Relaxed structures: Cmce Ga(111) on I41md NbAs(101)

4 cells of Ga(111) on 5 of NbAs(101), with [11-2] along [1-1-1]; the film is strained by +4.9% and −3.1% in the plane and −0.3% along its normal. The learned potential PET-MAD placed the film on the substrate, for up to three pairs of terminations. DFT then relaxed up to 6 Å on each side of the interface, with the rest of the substrate held and the rest of the film rigid, and the same atoms of each slab alone.

The interface (As40Ga64Nb40), relaxed in r2SCAN+rVV10:
144
Lattice="1.7268 6.1083 0 -15.5409 6.1083 0 0 0 38.4" pbc="T T F"
As -8.657 4.734 7.571
As -5.204 4.734 7.571
As -1.75 4.734 7.571
As -13.838 10.842 7.571
As -10.384 10.842 7.571
Nb -5.178 2.582 8.842
Nb -1.725 2.582 8.842
Nb -13.812 8.691 8.842
Nb -10.359 8.691 8.842
Nb -6.905 8.691 8.842
Nb -10.364 5.198 9.53
Nb -6.91 5.198 9.53
Nb -3.456 5.198 9.53
Nb -0.003 5.198 9.53
Nb -12.09 11.306 9.53
As 0.001 1.036 10.062
As -12.087 7.144 10.062
As -8.633 7.144 10.062
As -5.18 7.144 10.062
As -1.726 7.144 10.062
As -8.638 3.847 10.991
As -5.184 3.847 10.991
As -1.731 3.847 10.991
As -13.818 9.956 10.991
As -10.364 9.956 10.991
Nb -1.727 1.448 12.045
Nb -13.814 7.557 12.045
Nb -10.361 7.557 12.045
Nb -6.907 7.557 12.045
Nb -3.454 7.557 12.045
Nb -10.361 4.264 12.886
Nb -6.907 4.264 12.886
Nb -3.454 4.264 12.886
Nb 0 4.264 12.886
Nb -12.087 10.372 12.886
As 0 0.043 13.442
As -12.087 6.151 13.442
As -8.634 6.151 13.442
As -5.18 6.151 13.442
As -1.727 6.151 13.442
As -5.18 2.853 14.271
As -1.727 2.853 14.271
As -13.814 8.961 14.271
As -10.361 8.961 14.271
As -6.907 8.961 14.271
Nb -13.82 6.577 15.364
Nb -10.359 6.58 15.365
Nb -6.903 6.585 15.378
Nb -3.447 6.587 15.38
Nb -0.004 6.587 15.373
Nb -6.899 3.286 16.196
Nb -3.445 3.291 16.194
Nb -0.011 3.291 16.186
Nb -12.093 9.387 16.191
Nb -8.633 9.392 16.191
As -12.091 5.17 16.738
As -8.63 5.172 16.743
As -13.831 11.275 16.74
As -5.165 5.175 16.752
As -1.721 5.178 16.765
As -1.723 1.888 17.601
As -13.852 7.982 17.574
As -10.352 7.968 17.592
As -6.906 7.995 17.61
As -3.44 7.998 17.602
Nb -13.843 5.604 18.641
Nb -10.366 5.586 18.672
Nb -6.888 5.617 18.653
Nb -3.433 5.625 18.68
Nb 0.007 5.622 18.683
Nb -12.136 8.372 19.438
Nb -3.434 2.283 19.512
Nb -0.011 2.255 19.526
Nb -8.64 8.399 19.526
Nb -5.157 8.355 19.519
As -10.446 10.257 19.925
As -8.554 4.17 19.968
As -5.149 4.192 20.041
As -13.845 10.283 20.03
As -1.711 4.19 20.074
Ga -10.563 6.865 21.029
Ga -13.757 6.831 21.097
Ga -6.933 6.784 21.09
Ga -1.778 0.798 21.204
Ga -3.326 6.778 21.168
Ga -10.363 4.486 21.805
Ga -3.661 2.762 22.193
Ga -5.201 8.448 22.227
Ga 0.056 2.541 22.28
Ga -8.784 8.103 22.284
Ga -12.024 8.596 22.266
Ga -5.342 5.072 22.437
Ga -13.768 11.204 22.377
Ga -1.652 5.114 22.512
Ga -11.112 11.022 22.659
Ga -7.975 4.843 22.768
Ga -3.799 6.804 23.835
Ga -1.417 0.775 23.873
Ga -12.672 7.035 24.226
Ga -8.356 6.946 24.42
Ga -14.065 9.302 24.425
Ga -2.71 3.156 24.533
Ga -9.69 9.345 24.531
Ga -6.907 3.12 24.681
Ga -9.368 4.593 25.036
Ga -4.981 4.69 25.033
Ga -0.736 4.677 25.014
Ga -12.07 10.756 25.12
Ga -15.041 7.075 25.588
Ga -1.99 7.061 25.589
Ga -10.689 7.083 25.691
Ga -6.268 7.072 25.676
Ga -8.086 3.364 27.053
Ga -3.769 3.364 27.053
Ga 0.548 3.364 27.053
Ga -10.676 9.472 27.053
Ga -13.558 5.849 27.44
Ga -9.242 5.849 27.44
Ga -4.925 5.849 27.44
Ga -0.608 5.849 27.44
Ga -0.461 1.202 28.175
Ga -11.685 7.311 28.175
Ga -7.369 7.311 28.175
Ga -3.052 7.311 28.175
Ga -6.041 3.549 28.419
Ga -1.724 3.549 28.419
Ga -12.948 9.657 28.419
Ga -8.631 9.657 28.419
Ga -14.573 5.806 29.815
Ga -10.256 5.806 29.815
Ga -5.939 5.806 29.815
Ga -1.622 5.806 29.815
Ga -5.116 2.675 30.852
Ga -0.799 2.675 30.852
Ga -7.294 3.866 30.916
Ga -2.977 3.866 30.916
Ga -12.462 6.369 30.882
Ga -8.145 6.369 30.882
Ga -3.828 6.369 30.882
Ga 0.489 6.369 30.882
Ga -12.023 8.784 30.852
Ga -7.706 8.784 30.852
Ga -14.201 9.974 30.916
Ga -9.884 9.974 30.916

The strained slab of Cmce Ga(111) alone (Ga64), relaxed in r2SCAN+rVV10:
64
Lattice="1.7268 6.1083 0 -15.5409 6.1083 0 0 0 22.4" pbc="T T F"
Ga -0.239 0.404 6.622
Ga -2.426 1.581 6.62
Ga -11.465 6.498 6.57
Ga -7.146 6.509 6.614
Ga -2.832 6.5 6.572
Ga -13.634 7.676 6.558
Ga -9.332 7.686 6.611
Ga -5.003 7.677 6.562
Ga -6.291 3.972 6.695
Ga -1.971 3.984 6.667
Ga -13.198 10.08 6.698
Ga -8.879 10.089 6.668
Ga -8.489 4.561 7.68
Ga -4.165 4.561 7.678
Ga 0.145 4.562 7.681
Ga -11.071 10.67 7.678
Ga -12.752 6.841 9.041
Ga -4.12 6.839 9.043
Ga -1.534 0.722 9.081
Ga -8.44 6.831 9.075
Ga -7.096 3.034 9.362
Ga -2.782 3.031 9.357
Ga -14.003 9.143 9.364
Ga -9.688 9.139 9.358
Ga -9.523 4.509 10.042
Ga -5.201 4.515 10.04
Ga -0.89 4.507 10.043
Ga -12.107 10.624 10.039
Ga -15.059 7.003 10.513
Ga -10.762 7.004 10.516
Ga -6.428 7.003 10.513
Ga -2.129 7.004 10.517
Ga -8.057 3.337 11.943
Ga -3.74 3.337 11.943
Ga 0.577 3.337 11.943
Ga -10.647 9.445 11.943
Ga -13.53 5.822 12.33
Ga -9.213 5.822 12.33
Ga -4.896 5.822 12.33
Ga -0.579 5.822 12.33
Ga -0.433 1.175 13.064
Ga -11.657 7.284 13.064
Ga -7.34 7.284 13.064
Ga -3.023 7.284 13.064
Ga -6.012 3.522 13.309
Ga -1.695 3.522 13.309
Ga -12.919 9.63 13.309
Ga -8.603 9.63 13.309
Ga -14.544 5.779 14.704
Ga -10.227 5.779 14.704
Ga -5.91 5.779 14.704
Ga -1.593 5.779 14.704
Ga -5.087 2.648 15.741
Ga -0.77 2.648 15.741
Ga -11.994 8.757 15.741
Ga -7.677 8.757 15.741
Ga -7.266 3.839 15.806
Ga -2.949 3.839 15.806
Ga -12.433 6.342 15.771
Ga -8.116 6.342 15.771
Ga -3.799 6.342 15.771
Ga 0.518 6.342 15.771
Ga -14.173 9.947 15.806
Ga -9.856 9.947 15.806

The interface (As40Ga64Nb40), relaxed in r2SCAN+rVV10:
144
Lattice="1.7268 6.1083 0 -15.5409 6.1083 0 0 0 38.4" pbc="T T F"
Nb -8.636 3.856 7.625
Nb -5.182 3.856 7.625
Nb -1.729 3.856 7.625
Nb -13.816 9.964 7.625
Nb -10.363 9.964 7.625
Nb -13.812 6.088 8.325
Nb -10.359 6.088 8.325
Nb -6.905 6.088 8.325
Nb -3.452 6.088 8.325
Nb 0.002 6.088 8.325
As -3.453 2.047 8.63
As 0 2.047 8.63
As -12.087 8.155 8.63
As -8.633 8.155 8.63
As -5.18 8.155 8.63
As -12.087 4.908 9.835
As -8.633 4.908 9.835
As -5.18 4.908 9.835
As -1.726 4.908 9.835
As -13.814 11.016 9.835
Nb -5.181 2.458 10.701
Nb -1.728 2.458 10.701
Nb -13.815 8.566 10.701
Nb -10.361 8.566 10.701
Nb -6.908 8.566 10.701
Nb -10.358 5.301 11.678
Nb -6.905 5.301 11.678
Nb -3.451 5.301 11.678
Nb 0.002 5.301 11.678
Nb -12.085 11.409 11.678
As 0 1.103 12.139
As -12.088 7.212 12.139
As -8.634 7.212 12.139
As -5.181 7.212 12.139
As -1.727 7.212 12.139
As -8.634 3.829 12.976
As -5.18 3.829 12.976
As -1.727 3.829 12.976
As -13.814 9.938 12.976
As -10.361 9.938 12.976
Nb -1.727 1.454 14.076
Nb -13.814 7.562 14.076
Nb -10.361 7.562 14.076
Nb -6.907 7.562 14.076
Nb -3.454 7.562 14.076
Nb -10.366 4.268 14.911
Nb -6.902 4.261 14.913
Nb -3.443 4.261 14.913
Nb 0.001 4.26 14.919
Nb -12.092 10.372 14.914
As -1.719 6.151 15.445
As -0.002 0.041 15.455
As -12.097 6.153 15.462
As -8.635 6.152 15.461
As -5.173 6.151 15.456
As -5.155 2.846 16.273
As -1.716 2.858 16.308
As -13.819 8.966 16.299
As -10.368 8.96 16.277
As -6.905 8.953 16.256
Nb -13.834 6.594 17.397
Nb -10.368 6.603 17.408
Nb -6.901 6.603 17.406
Nb -3.428 6.591 17.388
Nb -0.008 6.588 17.381
Nb -6.904 3.346 18.131
Nb -3.469 3.272 18.234
Nb -12.067 9.399 18.236
Nb -8.606 9.445 18.159
Nb 0.012 3.264 18.284
As -12.103 5.192 18.765
As -8.64 5.214 18.793
As -5.168 5.206 18.763
As -1.715 5.173 18.773
As -13.824 11.273 18.779
As -10.242 7.999 19.531
As -6.879 8.025 19.502
As -3.576 7.961 19.533
As -1.739 1.801 19.612
As -13.699 7.903 19.63
Ga -0.442 4.628 20.925
Ga -11.776 10.497 20.882
Ga -9.191 4.638 21.183
Ga -4.863 4.862 21.182
Ga -3.49 2.538 21.386
Ga 0.631 2.333 21.743
Ga -1.252 0.744 21.943
Ga -12.67 6.693 21.946
Ga -3.735 7.053 21.927
Ga -10.607 8.062 21.928
Ga -6.368 8.281 21.887
Ga -8.218 6.733 22.286
Ga -2.451 4.735 22.426
Ga -6.883 4.378 22.522
Ga -9.594 10.421 22.485
Ga -13.742 10.677 22.496
Ga -2.373 1.892 23.938
Ga -13.622 7.931 24.045
Ga -4.874 7.978 24.06
Ga -9.328 7.996 24.224
Ga -8.041 5.518 24.645
Ga -12.43 5.551 24.558
Ga -3.663 5.609 24.591
Ga 0.558 5.621 24.591
Ga -1.392 4.103 24.839
Ga -10.074 4.155 24.877
Ga -5.651 4.156 24.873
Ga -12.664 10.184 24.89
Ga -4.297 1.731 25.511
Ga -0.066 1.692 25.523
Ga -11.369 7.739 25.545
Ga -6.919 7.799 25.495
Ga -11.268 5.331 26.952
Ga -6.951 5.331 26.952
Ga -2.634 5.331 26.952
Ga -13.858 11.439 26.952
Ga -5.795 2.846 27.339
Ga -1.478 2.846 27.339
Ga -12.702 8.954 27.339
Ga -8.385 8.954 27.339
Ga -3.351 1.384 28.073
Ga -14.575 7.492 28.073
Ga -10.258 7.492 28.073
Ga -5.941 7.492 28.073
Ga -8.995 5.146 28.318
Ga -4.678 5.146 28.318
Ga -0.361 5.146 28.318
Ga -11.585 11.254 28.318
Ga -4.781 2.888 29.714
Ga -0.464 2.888 29.714
Ga -11.688 8.997 29.714
Ga -7.371 8.997 29.714
Ga -2.575 2.325 30.781
Ga -12.059 4.829 30.815
Ga -7.742 4.829 30.815
Ga -3.425 4.829 30.815
Ga 0.892 4.829 30.815
Ga -14.238 6.02 30.75
Ga -9.921 6.02 30.75
Ga -5.604 6.02 30.75
Ga -1.287 6.02 30.75
Ga -13.799 8.434 30.781
Ga -9.482 8.434 30.781
Ga -5.165 8.434 30.781
